Relaxed crystal structures

Ca3SeS2 (P-3m1), relaxed in r2SCAN:
{"group": "P-3m1", "cell": {"a": 4.083, "c": 10.009}, "sites": [["Se", "1a", 0, 0, 0], ["Ca", "2d", "1/3", "2/3", 0.1745], ["S", "2d", "2/3", "1/3", 0.3372], ["Ca", "1b", 0, 0, 0.5]]}

Be3SeS2 (P3m1), relaxed in r2SCAN:
{"group": "P3m1", "cell": {"a": 3.513, "c": 8.604}, "sites": [["Se", "1a", 0, 0, 0], ["Be", "1a", 0, 0, 0.2598], ["S", "1b", "1/3", "2/3", 0.3379], ["Be", "1b", "1/3", "2/3", 0.5832], ["S", "1c", "2/3", "1/3", 0.6623], ["Be", "1c", "2/3", "1/3", 0.9065]]}
